Relaxed structures from a DFT study of these cases:
- tricarbonyl(trimethylenemethane)ruthenium adsorbed on a full inhibitor layer of acetylacetone (enol) (bound by Hacac + OH* → C5H7O2* + H2O; 2.8 per nm²) on Cu2O(100) with 5.6 bridging OH per nm² (a model of copper's native oxide)
- the reaction [C5H7O2]* + Ru(tmm)(CO)3 → [C5H7O2]Ru(tmm)(CO)2* + CO (Ru(tmm)(CO)3 = tricarbonyl(trimethylenemethane)ruthenium) at a full inhibitor layer of acetylacetone (enol) (bound by Hacac + OH* → C5H7O2* + H2O; 2.8 per nm²) on Cu2O(100) with 5.6 bridging OH per nm² (a model of copper's native oxide)
- the reaction O-H* + Ru(tmm)(CO)3 → O-Ru(CO)3(tmm·H)* (Ru(tmm)(CO)3 = tricarbonyl(trimethylenemethane)ruthenium) at a full inhibitor layer of acetylacetone (enol) (bound by Hacac + OH* → C5H7O2* + H2O; 2.8 per nm²) on Cu2O(100) with 5.6 bridging OH per nm² (a model of copper's native oxide)
- the reaction Ru(tmm)(CO)3 → Ru(tmm)(CO)2* + CO (Ru(tmm)(CO)3 = tricarbonyl(trimethylenemethane)ruthenium) at a full inhibitor layer of acetylacetone (enol) (bound by Hacac + OH* → C5H7O2* + H2O; 2.8 per nm²) on Cu2O(100) with 5.6 bridging OH per nm² (a model of copper's native oxide)
- tricarbonyl(trimethylenemethane)ruthenium adsorbed on a full inhibitor layer of acetylacetone (enol) (bound by Hacac + OH* → C5H7O2* + H2O; 2.8 per nm²), less one molecule per cell, on Cu2O(100) with 5.6 bridging OH per nm² (a model of copper's native oxide)
- the reaction O-H* + Ru(tmm)(CO)3 → O-Ru(CO)3(tmm·H)* (Ru(tmm)(CO)3 = tricarbonyl(trimethylenemethane)ruthenium) at a full inhibitor layer of acetylacetone (enol) (bound by Hacac + OH* → C5H7O2* + H2O; 2.8 per nm²), less one molecule per cell, on Cu2O(100) with 5.6 bridging OH per nm² (a model of copper's native oxide)
- the reaction Ru(tmm)(CO)3 → Ru(tmm)(CO)2* + CO (Ru(tmm)(CO)3 = tricarbonyl(trimethylenemethane)ruthenium) at a full inhibitor layer of acetylacetone (enol) (bound by Hacac + OH* → C5H7O2* + H2O; 2.8 per nm²), less one molecule per cell, on Cu2O(100) with 5.6 bridging OH per nm² (a model of copper's native oxide)
- the reaction [C5H7O2]* + Ru(tmm)(CO)3 → [C5H7O2]Ru(tmm)(CO)2* + CO (Ru(tmm)(CO)3 = tricarbonyl(trimethylenemethane)ruthenium) at a full inhibitor layer of acetylacetone (enol) (bound by Hacac + OH* → C5H7O2* + H2O; 2.8 per nm²), less one molecule per cell, on Cu2O(100) with 5.6 bridging OH per nm² (a model of copper's native oxide)

They can include metastable forms and reference structures, such as a clean host or a free molecule. Learned potentials proposed many of the starting structures, and made any amorphous part.

A slab (C22Cu64H40O46Ru), relaxed in r2SCAN+rVV10 with the first 56 atoms held:
173
Lattice="11.9648 0 0 0 11.9648 0 0 0 30" pbc="T T F"
H 2.984 0.804 6.008
H 8.967 0.816 6.012
H 5.975 3.802 6.002
H 11.955 3.81 6.005
H 2.991 6.791 6.003
H 8.97 6.787 6
H 5.982 9.79 6.003
H 11.963 9.783 6.015
O 5.976 2.989 6.521
O 11.957 2.994 6.521
O 2.989 5.976 6.522
O 8.971 5.975 6.521
O 5.98 8.975 6.521
O 11.962 8.967 6.53
O 2.984 11.954 6.526
O 8.966 11.963 6.525
Cu 1.565 0.014 7.71
Cu 4.402 0.014 7.711
Cu 7.549 0.019 7.712
Cu 10.384 0.017 7.71
Cu 1.411 3.013 7.706
Cu 4.558 3.011 7.706
Cu 7.394 3.013 7.707
Cu 10.54 3.014 7.707
Cu 1.57 6.001 7.707
Cu 4.406 5.999 7.709
Cu 7.552 5.999 7.706
Cu 10.388 6.001 7.708
Cu 1.416 8.988 7.714
Cu 4.563 8.997 7.707
Cu 7.397 8.995 7.708
Cu 10.542 8.988 7.713
O 5.975 0.001 8.656
O 2.984 2.989 8.651
O 8.967 2.991 8.653
O 5.98 5.982 8.652
O 11.962 5.983 8.652
O 2.992 8.972 8.655
O 8.968 8.971 8.656
O 11.957 11.963 8.655
Cu 2.983 1.487 9.713
Cu 5.978 1.505 9.71
Cu 8.969 1.488 9.714
Cu 11.959 1.503 9.708
Cu 2.985 4.491 9.708
Cu 5.98 4.481 9.716
Cu 8.97 4.493 9.71
Cu 11.96 4.482 9.714
Cu 2.989 7.469 9.715
Cu 5.978 7.486 9.708
Cu 8.969 7.469 9.718
Cu 11.961 7.485 9.71
Cu 2.986 10.476 9.71
Cu 5.977 10.463 9.717
Cu 8.969 10.476 9.71
Cu 11.958 10.46 9.715
O 8.923 -0.001 10.791
O 5.983 2.991 10.791
O 11.948 2.99 10.788
O 2.917 5.975 10.79
O 9.012 5.979 10.795
O 0.044 8.969 10.788
O 5.95 8.97 10.788
O 3.057 11.962 10.788
Cu 4.478 2.943 11.843
Cu 7.489 2.994 11.846
Cu 7.487 5.963 11.828
Cu 7.468 8.969 11.819
Cu 10.503 8.958 11.84
Cu 1.548 11.925 11.828
Cu 7.5 0.018 11.949
Cu 10.414 0.008 11.856
Cu 1.448 2.949 11.884
Cu 10.491 3.001 11.901
Cu 4.395 5.987 11.871
Cu 10.498 5.956 11.892
Cu 1.524 8.958 11.885
Cu 4.479 8.954 11.891
Cu 4.533 11.94 11.891
Cu 1.494 5.965 11.954
O 5.947 5.974 12.843
O 0.007 11.937 12.821
O 2.971 2.887 12.898
O 8.974 2.992 12.919
O 8.978 9 12.865
O -0.001 5.94 13.009
O 3.002 8.942 12.973
O 6.001 11.956 13.009
Cu 0.042 1.522 13.794
Cu 5.975 4.428 13.825
Cu 3.097 4.492 13.783
Cu 8.948 4.595 13.836
Cu 9.008 7.432 13.82
Cu 6.07 7.516 13.819
Cu 11.947 10.395 13.808
Cu 3.131 1.345 13.88
Cu 5.979 1.597 13.901
Cu 11.904 7.566 13.877
Cu 6.103 10.351 13.89
Cu 3.109 10.52 13.91
Cu 9.087 10.547 13.852
Cu 9.036 1.463 13.981
Cu 2.993 7.404 14.03
Cu 11.934 4.411 14.07
O 6.024 3.046 15.044
O 8.952 6.031 15.006
O 6.252 8.899 15.032
O 11.934 9.022 15.029
O 0.078 2.833 15.122
O 3.128 5.836 15.091
O 3.201 11.932 15.111
O 9.152 11.919 15.129
H 7.173 8.87 15.329
H 6.93 3.052 15.418
H 0.867 8.993 15.423
H 9.811 5.986 15.471
H 4.063 11.898 15.546
O 8.623 2.665 15.779
O 2.482 8.476 15.882
O 11.474 5.469 15.984
H 11.924 0.525 16.316
H 2.777 3.545 16.302
H 1.631 1.029 16.412
C 0.228 2.633 16.405
C 3.117 5.639 16.38
H 10.384 10 16.375
C 9.292 11.838 16.426
H 4.461 3.993 16.471
H 8.161 7.627 16.708
C 0.626 1.25 16.793
C 3.448 4.248 16.805
H 5.991 6.52 16.798
H 8.68 9.857 16.801
C 9.574 10.472 16.944
C 8.821 2.271 16.956
C 2.473 7.964 17.03
C 11.694 4.98 17.118
C 9.174 0.942 17.295
C 2.827 6.622 17.309
O 5.175 10.423 17.281
C 0.079 3.624 17.355
H 8.878 4.26 17.699
C 8.243 7.52 17.782
C 5.687 9.573 17.849
H 0.603 1.105 17.872
H 3.359 4.113 17.882
C 6.143 6.354 17.86
H 1.017 9.215 17.935
H 11.637 6.915 18.015
H 9.808 10.48 18.008
C 8.604 3.269 18.06
H 9.204 7.774 18.211
C 2.022 8.849 18.163
H 2.67 9.727 18.208
H 9.33 0.722 18.343
H 7.536 3.297 18.299
H 5.45 5.682 18.35
C 11.534 5.875 18.321
H 2.837 6.319 18.347
H 0.25 3.332 18.382
C 7.454 6.505 18.402
H 10.531 5.733 18.737
H 9.152 3.023 18.969
Ru 6.502 8.262 19.002
H 0.289 5.638 19.105
H 2.015 8.346 19.129
C 7.54 6.456 19.828
C 7.486 9.568 19.981
C 4.992 8.116 20.155
H 8.488 6.679 20.303
H 6.883 5.786 20.37
O 8.128 10.329 20.549
O 4.101 7.959 20.858

A slab (C15Cu64H34O43), relaxed in r2SCAN+rVV10 with the first 56 atoms held:
156
Lattice="11.9648 0 0 0 11.9648 0 0 0 27.5" pbc="T T F"
H 2.984 0.804 6.008
H 8.967 0.816 6.012
H 5.975 3.802 6.002
H 11.955 3.81 6.005
H 2.991 6.791 6.003
H 8.97 6.787 6
H 5.982 9.79 6.003
H 11.963 9.783 6.015
O 5.976 2.989 6.521
O 11.957 2.994 6.521
O 2.989 5.976 6.522
O 8.971 5.975 6.521
O 5.98 8.975 6.521
O 11.962 8.967 6.53
O 2.984 11.954 6.526
O 8.966 11.963 6.525
Cu 1.565 0.014 7.71
Cu 4.402 0.014 7.711
Cu 7.549 0.019 7.711
Cu 10.384 0.017 7.71
Cu 1.411 3.013 7.706
Cu 4.558 3.011 7.706
Cu 7.394 3.013 7.707
Cu 10.54 3.014 7.707
Cu 1.57 6.001 7.706
Cu 4.406 5.999 7.708
Cu 7.552 5.999 7.706
Cu 10.388 6.001 7.708
Cu 1.416 8.988 7.714
Cu 4.563 8.997 7.706
Cu 7.397 8.995 7.708
Cu 10.542 8.988 7.713
O 5.975 0.001 8.656
O 2.984 2.989 8.651
O 8.967 2.991 8.653
O 5.98 5.982 8.652
O 11.962 5.983 8.652
O 2.992 8.972 8.655
O 8.968 8.971 8.656
O 11.957 11.963 8.655
Cu 2.983 1.487 9.713
Cu 5.978 1.505 9.71
Cu 8.969 1.488 9.714
Cu 11.959 1.503 9.708
Cu 2.985 4.491 9.708
Cu 5.98 4.481 9.716
Cu 8.97 4.493 9.71
Cu 11.96 4.482 9.714
Cu 2.989 7.469 9.715
Cu 5.978 7.486 9.708
Cu 8.969 7.469 9.718
Cu 11.961 7.485 9.71
Cu 2.986 10.476 9.71
Cu 5.977 10.463 9.717
Cu 8.969 10.476 9.71
Cu 11.958 10.46 9.715
O 3.021 0 10.79
O 0.004 2.988 10.79
O 5.973 2.99 10.794
O 2.959 5.974 10.791
O 8.963 5.978 10.793
O 0.015 8.971 10.785
O 5.968 8.97 10.786
O 8.984 11.963 10.791
Cu 7.499 2.986 11.828
Cu 7.471 8.944 11.835
Cu 1.45 2.991 11.92
Cu 4.475 2.984 11.865
Cu 10.509 3.006 11.901
Cu 1.512 5.989 11.921
Cu 4.404 5.995 11.919
Cu 7.459 5.975 11.859
Cu 10.464 5.972 11.865
Cu 10.498 8.936 11.863
Cu 1.509 8.968 11.854
Cu 4.484 8.965 11.864
Cu 1.537 11.938 11.871
Cu 4.519 11.922 11.863
Cu 7.536 11.95 11.914
Cu 10.447 11.962 11.898
O 2.977 2.978 12.939
O 8.985 2.981 12.905
O 5.943 5.994 12.912
O 11.956 5.968 12.934
O 8.976 8.948 12.886
O 2.996 8.959 12.92
O 0.017 11.932 12.904
O 6.018 11.893 12.939
Cu 6.056 1.529 13.831
Cu 6.06 4.402 13.811
Cu 8.93 4.58 13.837
Cu 9.069 10.503 13.847
Cu 3.176 1.398 13.851
Cu 9.075 1.432 13.948
Cu 0.036 1.524 13.865
Cu 3.024 4.533 13.914
Cu 3.023 7.392 13.936
Cu 8.958 7.393 13.856
Cu 0.047 7.545 13.891
Cu 6.008 7.544 13.886
Cu 6.101 10.334 13.903
Cu 0.086 10.37 13.861
Cu 3.143 10.522 13.892
Cu 0.007 4.41 13.954
O 6.148 2.97 14.971
O 8.92 5.996 15.04
O 3.321 0 15.056
O 0.08 2.9 15.121
O 6.132 8.932 15.112
O 0.146 8.979 15.063
O 9.141 11.881 15.109
O 3.071 5.923 15.167
H 7.046 2.964 15.362
H 1.048 8.954 15.438
H 4.225 11.957 15.399
H 9.8 5.962 15.463
H 7.016 8.846 15.495
O 8.73 2.626 15.773
O 11.521 5.569 15.796
O 2.792 8.662 15.757
H 4.813 4.14 16.223
H 1.857 1.211 16.291
H 10.502 9.967 16.341
C 0.486 2.844 16.364
C 3.625 5.91 16.358
C 9.39 11.794 16.388
H 0.192 0.755 16.601
H 8.791 9.785 16.7
C 0.951 1.508 16.832
H 3.18 3.893 16.824
C 3.482 8.373 16.768
C 9.073 2.254 16.922
C 4.037 4.572 16.864
C 0.097 5.259 16.887
C 9.666 10.416 16.891
C 3.836 7.045 17.116
H 4.887 9.891 17.138
C 9.403 0.912 17.248
C 0.52 3.942 17.204
H 0.659 7.238 17.405
H 9.385 4.245 17.598
C 3.983 9.505 17.621
H 3.246 10.308 17.642
H 1.151 1.5 17.903
H 4.405 4.625 17.888
C 0.273 6.35 17.908
C 9.073 3.288 18.015
H 9.877 10.407 17.959
H 4.358 6.901 18.053
H 0.923 3.775 18.194
H 9.663 0.702 18.277
H 11.257 6.613 18.315
H 8.048 3.407 18.378
H 4.242 9.192 18.631
H 0.933 6.067 18.727
H 9.708 3.013 18.857

A slab (C15Cu64H34O43), relaxed in r2SCAN+rVV10 with the first 56 atoms held:
156
Lattice="11.9648 0 0 0 11.9648 0 0 0 27.5" pbc="T T F"
H 2.984 0.804 6.008
H 8.967 0.816 6.012
H 5.975 3.802 6.002
H 11.955 3.81 6.005
H 2.991 6.791 6.003
H 8.97 6.787 6
H 5.982 9.79 6.003
H 11.963 9.783 6.015
O 5.976 2.989 6.521
O 11.957 2.994 6.521
O 2.989 5.976 6.522
O 8.971 5.975 6.521
O 5.98 8.975 6.521
O 11.962 8.967 6.53
O 2.984 11.954 6.526
O 8.966 11.963 6.525
Cu 1.565 0.014 7.71
Cu 4.402 0.014 7.711
Cu 7.549 0.019 7.711
Cu 10.384 0.017 7.71
Cu 1.411 3.013 7.706
Cu 4.558 3.011 7.706
Cu 7.394 3.013 7.707
Cu 10.54 3.014 7.707
Cu 1.57 6.001 7.706
Cu 4.406 5.999 7.708
Cu 7.552 5.999 7.706
Cu 10.388 6.001 7.708
Cu 1.416 8.988 7.714
Cu 4.563 8.997 7.706
Cu 7.397 8.995 7.708
Cu 10.542 8.988 7.713
O 5.975 0.001 8.656
O 2.984 2.989 8.651
O 8.967 2.991 8.653
O 5.98 5.982 8.652
O 11.962 5.983 8.652
O 2.992 8.972 8.655
O 8.968 8.971 8.656
O 11.957 11.963 8.655
Cu 2.983 1.487 9.713
Cu 5.978 1.505 9.71
Cu 8.969 1.488 9.714
Cu 11.959 1.503 9.708
Cu 2.985 4.491 9.708
Cu 5.98 4.481 9.716
Cu 8.97 4.493 9.71
Cu 11.96 4.482 9.714
Cu 2.989 7.469 9.715
Cu 5.978 7.486 9.708
Cu 8.969 7.469 9.718
Cu 11.961 7.485 9.71
Cu 2.986 10.476 9.71
Cu 5.977 10.463 9.717
Cu 8.969 10.476 9.71
Cu 11.958 10.46 9.715
O 3.025 0 10.793
O 6.033 2.991 10.791
O 11.916 2.99 10.786
O 2.977 5.974 10.795
O 8.991 5.977 10.795
O 0.035 8.971 10.785
O 5.913 8.971 10.784
O 8.948 11.963 10.789
Cu 4.516 2.955 11.821
Cu 7.418 8.934 11.824
Cu 10.494 8.915 11.829
Cu 1.432 2.969 11.859
Cu 7.528 2.988 11.868
Cu 10.484 2.996 11.933
Cu 1.527 5.989 11.927
Cu 4.447 6 11.896
Cu 7.488 5.985 11.863
Cu 10.489 5.979 11.878
Cu 1.512 8.969 11.879
Cu 4.435 8.974 11.877
Cu 1.522 11.916 11.851
Cu 10.421 11.936 11.877
Cu 4.517 11.951 11.879
Cu 7.513 11.953 11.932
O 2.983 2.92 12.832
O 8.951 8.9 12.82
O 5.975 6.024 12.916
O 11.957 11.889 12.874
O 8.988 2.968 12.982
O 0.014 5.993 12.958
O 2.974 8.982 12.983
O 6.005 11.941 12.975
Cu 3.054 1.391 13.839
Cu 0.035 1.513 13.786
Cu 6.047 4.438 13.835
Cu 3.068 4.505 13.751
Cu 8.951 7.382 13.843
Cu 9.053 10.461 13.763
Cu 6.033 1.573 13.88
Cu 8.957 4.588 13.869
Cu 0.092 7.572 13.912
Cu 5.899 7.576 13.898
Cu 0.083 10.354 13.877
Cu 5.88 10.372 13.921
Cu 3.026 10.597 13.883
Cu 9.029 1.413 14.015
Cu 0.002 4.443 13.999
Cu 2.983 7.408 13.999
O 6.109 3.022 15.021
O 3.094 0.044 15.106
O 0.085 2.872 15.072
O 3.103 5.836 15.07
O 8.961 6.011 15.056
O 0.179 8.991 15.112
O 5.783 8.967 15.116
O 9.088 11.794 15.071
H 7.006 3.015 15.407
H 3.972 0.038 15.511
H 9.851 5.998 15.459
H 4.878 8.941 15.47
H 1.084 8.989 15.472
O 8.718 2.517 15.892
O 11.575 5.552 15.858
O 2.918 8.55 15.931
H 2.743 3.563 16.27
C 3.225 5.63 16.348
H 8.184 9.611 16.314
H 11.591 0.64 16.375
H 1.357 0.943 16.385
C 0.148 2.696 16.364
H 4.463 3.907 16.359
H 9.948 9.678 16.352
C 8.986 11.577 16.356
C 3.483 4.217 16.743
C 0.401 1.29 16.795
C 9.038 10.139 16.755
C 8.712 2.005 17.037
C 11.707 5.078 17.013
C 2.955 8.011 17.073
C 8.848 0.616 17.296
C 0.017 3.715 17.291
C 3.138 6.631 17.305
H 3.449 4.079 17.822
H 9.012 10.015 17.836
H 0.403 1.187 17.879
H 8.591 3.956 17.891
H 0.053 6.965 17.94
H 1.879 9.506 18.134
C 8.5 2.921 18.216
C 11.511 6.027 18.167
H 8.807 0.301 18.331
H 0.116 3.43 18.33
H 3.212 6.31 18.335
H 10.443 6.25 18.254
C 2.8 8.931 18.256
H 3.622 9.651 18.253
H 7.499 2.763 18.627
H 9.216 2.713 19.013
H 11.863 5.625 19.116
H 2.782 8.405 19.209

A slab (C22Cu64H40O46Ru), relaxed in r2SCAN+rVV10 with the first 56 atoms held:
173
Lattice="11.9648 0 0 0 11.9648 0 0 0 30" pbc="T T F"
H 2.984 0.804 6.008
H 8.967 0.816 6.012
H 5.975 3.802 6.002
H 11.955 3.81 6.005
H 2.991 6.791 6.003
H 8.97 6.787 6
H 5.982 9.79 6.003
H 11.963 9.783 6.015
O 5.976 2.989 6.521
O 11.957 2.994 6.521
O 2.989 5.976 6.522
O 8.971 5.975 6.521
O 5.98 8.975 6.521
O 11.962 8.967 6.53
O 2.984 11.954 6.526
O 8.966 11.963 6.525
Cu 1.565 0.014 7.71
Cu 4.402 0.014 7.711
Cu 7.549 0.019 7.712
Cu 10.384 0.017 7.71
Cu 1.411 3.013 7.706
Cu 4.558 3.011 7.706
Cu 7.394 3.013 7.707
Cu 10.54 3.014 7.707
Cu 1.57 6.001 7.707
Cu 4.406 5.999 7.709
Cu 7.552 5.999 7.706
Cu 10.388 6.001 7.708
Cu 1.416 8.988 7.714
Cu 4.563 8.997 7.707
Cu 7.397 8.995 7.708
Cu 10.542 8.988 7.713
O 5.975 0.001 8.656
O 2.984 2.989 8.651
O 8.967 2.991 8.653
O 5.98 5.982 8.652
O 11.962 5.983 8.652
O 2.992 8.972 8.655
O 8.968 8.971 8.656
O 11.957 11.963 8.655
Cu 2.983 1.487 9.713
Cu 5.978 1.505 9.71
Cu 8.969 1.488 9.714
Cu 11.959 1.503 9.708
Cu 2.985 4.491 9.708
Cu 5.98 4.481 9.716
Cu 8.97 4.493 9.71
Cu 11.96 4.482 9.714
Cu 2.989 7.469 9.715
Cu 5.978 7.486 9.708
Cu 8.969 7.469 9.718
Cu 11.961 7.485 9.71
Cu 2.986 10.476 9.71
Cu 5.977 10.463 9.717
Cu 8.969 10.476 9.71
Cu 11.958 10.46 9.715
O 3.083 -0.001 10.797
O 5.957 2.991 10.771
O 11.959 2.993 10.784
O 3.007 5.974 10.797
O 8.977 5.975 10.79
O 6.013 8.971 10.792
O 11.917 8.969 10.788
O 8.878 11.962 10.802
Cu 4.437 2.924 11.789
Cu 7.471 2.895 11.798
Cu 7.469 6.104 11.845
Cu 1.485 8.963 11.801
Cu 4.478 8.966 11.799
Cu 1.537 11.957 11.799
Cu 10.378 0.021 11.862
Cu 10.49 2.936 11.879
Cu 1.456 2.97 11.882
Cu 1.547 5.957 11.923
Cu 10.486 5.957 11.858
Cu 4.491 6.12 11.885
Cu 7.5 9.016 11.871
Cu 10.445 9.006 11.893
Cu 4.535 11.78 11.945
Cu 7.471 11.828 11.994
O 11.955 0.038 12.804
O 8.954 2.781 12.854
O 2.976 2.906 12.896
O 0.015 5.919 12.935
O 5.998 6.266 12.944
O 2.986 8.978 12.86
O 8.96 9.109 12.982
O 5.999 11.579 13.071
Cu 5.899 1.388 13.649
Cu 5.934 4.552 13.625
Cu 8.913 4.405 13.71
Cu 3.241 4.566 13.666
Cu 8.933 7.418 13.71
Cu 2.985 1.337 13.841
Cu 0.064 1.555 13.832
Cu 0.107 7.528 13.828
Cu 0.077 10.432 13.752
Cu 2.871 10.57 13.78
Cu 2.997 7.424 13.895
Cu 5.875 7.826 13.936
Cu 9.051 1.324 14.007
Cu 11.857 4.398 14.015
Cu 9.272 10.565 14.053
O 5.852 2.982 14.594
O 8.89 5.903 14.763
O 0.25 9.018 14.923
O 3.253 5.905 15
Cu 5.967 11.126 14.979
H 6.663 2.984 15.144
O 2.824 11.919 15.062
O 0.066 2.875 15.155
H 1.173 9.049 15.236
O 5.612 9.19 15.225
H 9.732 5.908 15.262
O 9.327 11.928 15.323
H 4.682 9.062 15.497
H 3.608 11.841 15.621
O 8.289 2.539 15.682
O 11.352 5.525 15.852
O 2.881 8.569 15.889
H 2.592 3.594 16.027
C 5.972 0.36 16.285
H 0.411 0.644 16.331
C 3.05 5.648 16.26
C 0.231 2.772 16.446
H 4.271 3.929 16.397
O 6.214 5.396 16.425
O 9.672 8.164 16.368
C 8.522 8.282 16.429
C 6.395 6.531 16.538
H 11.069 10.451 16.467
C 9.697 0.126 16.568
C 3.246 4.221 16.641
H 1.871 1.478 16.776
C 0.787 1.476 16.928
C 8.735 2.418 16.851
C 2.49 7.98 16.94
C 11.518 5.107 17.024
Ru 6.749 8.304 17.027
O 5.876 1.177 17.078
C 2.664 6.601 17.187
C 10.435 10.96 17.198
C 9.426 1.265 17.302
C 11.95 3.795 17.34
H 8.613 4.493 17.277
H 0.741 8.984 17.564
H 9.72 10.219 17.556
H 3.039 4.038 17.694
C 8.496 3.548 17.809
H 11.549 7.047 17.901
H 0.578 1.314 17.984
C 1.751 8.812 17.952
H 11.025 11.299 18.048
H 7.455 3.501 18.143
H 2.223 9.791 18.05
C 11.211 6.046 18.159
H 2.424 6.237 18.177
H 9.799 1.278 18.317
H 10.125 6.103 18.28
H 6.189 10.871 18.294
H 0.148 3.563 18.385
H 4.406 9.226 18.404
C 6.915 10.086 18.454
C 5.14 8.454 18.599
H 9.15 3.509 18.679
H 7.921 10.417 18.684
H 4.758 7.497 18.928
H 1.671 8.329 18.925
C 7.414 7.794 19.014
C 6.446 8.858 18.998
H 11.648 5.722 19.104
H 8.449 8.044 19.221
H 7.101 6.812 19.35

A slab (C21Cu64H40O45Ru), relaxed in r2SCAN+rVV10 with the first 56 atoms held:
171
Lattice="11.9648 0 0 0 11.9648 0 0 0 30" pbc="T T F"
H 2.984 0.804 6.008
H 8.967 0.816 6.012
H 5.975 3.802 6.002
H 11.955 3.81 6.005
H 2.991 6.791 6.003
H 8.97 6.787 6
H 5.982 9.79 6.003
H 11.963 9.783 6.015
O 5.976 2.989 6.521
O 11.957 2.994 6.521
O 2.989 5.976 6.522
O 8.971 5.975 6.521
O 5.98 8.975 6.521
O 11.962 8.967 6.53
O 2.984 11.954 6.526
O 8.966 11.963 6.525
Cu 1.565 0.014 7.71
Cu 4.402 0.014 7.711
Cu 7.549 0.019 7.712
Cu 10.384 0.017 7.71
Cu 1.411 3.013 7.706
Cu 4.558 3.011 7.706
Cu 7.394 3.013 7.707
Cu 10.54 3.014 7.707
Cu 1.57 6.001 7.707
Cu 4.406 5.999 7.709
Cu 7.552 5.999 7.706
Cu 10.388 6.001 7.708
Cu 1.416 8.988 7.714
Cu 4.563 8.997 7.707
Cu 7.397 8.995 7.708
Cu 10.542 8.988 7.713
O 5.975 0.001 8.656
O 2.984 2.989 8.651
O 8.967 2.991 8.653
O 5.98 5.982 8.652
O 11.962 5.983 8.652
O 2.992 8.972 8.655
O 8.968 8.971 8.656
O 11.957 11.963 8.655
Cu 2.983 1.487 9.713
Cu 5.978 1.505 9.71
Cu 8.969 1.488 9.714
Cu 11.959 1.503 9.708
Cu 2.985 4.491 9.708
Cu 5.98 4.481 9.716
Cu 8.97 4.493 9.71
Cu 11.96 4.482 9.714
Cu 2.989 7.469 9.715
Cu 5.978 7.486 9.708
Cu 8.969 7.469 9.718
Cu 11.961 7.485 9.71
Cu 2.986 10.476 9.71
Cu 5.977 10.463 9.717
Cu 8.969 10.476 9.71
Cu 11.958 10.46 9.715
O 3.075 -0.001 10.785
O 5.972 2.99 10.784
O 11.958 2.991 10.787
O 2.974 5.974 10.795
O 8.981 5.98 10.781
O 6.009 8.968 10.797
O 11.859 8.97 10.79
O 8.97 11.962 10.798
Cu 7.476 2.909 11.834
Cu 4.474 2.967 11.843
Cu 7.477 5.988 11.833
Cu 1.438 8.937 11.789
Cu 4.477 8.926 11.82
Cu 1.56 11.955 11.821
Cu 10.447 0.034 11.895
Cu 1.452 3.009 11.895
Cu 10.495 2.954 11.893
Cu 1.516 5.956 11.92
Cu 4.459 5.99 11.876
Cu 10.464 5.95 11.867
Cu 10.395 9.015 11.917
Cu 4.569 11.908 11.87
Cu 7.525 11.92 11.926
Cu 7.438 9.044 11.96
O 2.944 8.887 12.836
O 0.049 0.039 12.861
O 8.969 2.839 12.887
O 2.977 2.979 12.912
O 11.952 5.906 12.932
O 5.986 6.005 12.899
O 8.929 9.136 13.038
O 6.04 11.83 12.994
Cu 2.997 10.512 13.727
Cu 3.066 1.38 13.808
Cu 5.9 1.508 13.81
Cu 5.97 4.402 13.799
Cu 8.855 4.458 13.756
Cu 3.192 4.551 13.836
Cu 0.092 7.498 13.841
Cu 8.84 7.456 13.784
Cu 0.131 10.4 13.754
Cu 0.213 1.564 13.871
Cu 2.893 7.341 13.898
Cu 5.827 7.538 13.893
Cu 5.719 10.246 13.886
Cu 9.272 1.381 14.004
Cu 0.035 4.392 14.007
Cu 9.413 10.594 14.057
O 8.778 5.946 14.837
O 5.922 2.961 14.945
O 0.236 8.98 14.928
O 3.09 11.903 14.97
O 3.248 5.917 15.122
O 0.293 2.909 15.166
O 5.448 8.875 15.151
O 9.687 0.021 15.284
H 9.619 5.95 15.338
H 1.153 8.993 15.271
H 6.809 2.915 15.367
H 4.5 8.794 15.396
H 3.963 11.874 15.384
O 8.455 2.487 15.715
O 11.297 5.469 15.806
O 2.788 8.625 15.858
H 5.979 11.842 16.074
H 3.282 3.654 16.33
H 0.835 0.771 16.445
C 0.591 2.891 16.438
C 3.298 5.78 16.417
H 11.416 10.489 16.412
C 10.089 0.201 16.516
O 9.387 8.31 16.543
H 2.314 1.663 16.634
C 8.283 8.65 16.608
H 4.834 4.363 16.691
C 9 2.425 16.847
C 6.663 11.447 16.823
H 7.658 11.866 16.797
C 1.26 1.652 16.929
C 3.763 4.453 16.9
C 11.681 5.172 16.964
C 2.577 8.095 16.993
Ru 6.55 9.189 17.06
C 9.825 1.345 17.248
C 10.831 11.039 17.151
C 0.353 3.947 17.294
H 8.686 4.485 17.274
C 2.95 6.777 17.315
H 4.131 10.688 17.287
H 10.116 10.327 17.571
H 11.436 7.164 17.659
H 0.773 8.896 17.729
C 8.71 3.536 17.815
C 6.218 7.518 17.842
H 1.197 1.558 18.012
H 3.59 4.316 17.966
C 1.831 8.915 18.006
H 2.151 9.955 17.963
C 4.862 10.342 18.012
H 11.465 11.395 17.962
C 11.407 6.156 18.067
C 6.142 10.962 18.055
H 10.25 1.387 18.242
H 7.71 3.382 18.232
H 0.659 3.809 18.323
H 10.39 5.994 18.439
H 2.917 6.488 18.357
O 6.085 6.53 18.424
H 9.425 3.577 18.636
H 0.133 6.052 18.903
H 4.466 9.892 18.915
C 7.106 10.254 18.863
H 8.124 10.627 18.883
H 1.928 8.524 19.018
H 6.768 9.791 19.783
